Relaxed surfaces of ScZr3Sb2 (I4mm)

Miller indices refer to the conventional cell with roughly a = 4.2 Å, c = 15.9 Å. A slab's termination, or an adsorbate's site, needn't be the most stable one. Unless it was free, the lattice is the bulk crystal's, which may come from another functional.

A (001) slab (4 Sb, 2 Sc and 6 Zr atoms), relaxed in r2SCAN with the first 4 atoms held:
12
Lattice="4.1416 0 0 0 4.1416 0 0 0 28.6016" pbc="T T F"
Sb 2.071 2.071 12.552
Zr 0 0 13.123
Sc 2.071 2.071 15.478
Sb 0 0 16.074
Sc 0 0 7.794
Sb 2.071 2.071 8.029
Zr 2.071 0 10.336
Zr 0 2.071 10.336
Zr 2.071 0 18.334
Zr 0 2.071 18.334
Sb 0 0 20.611
Zr 2.071 2.071 20.726
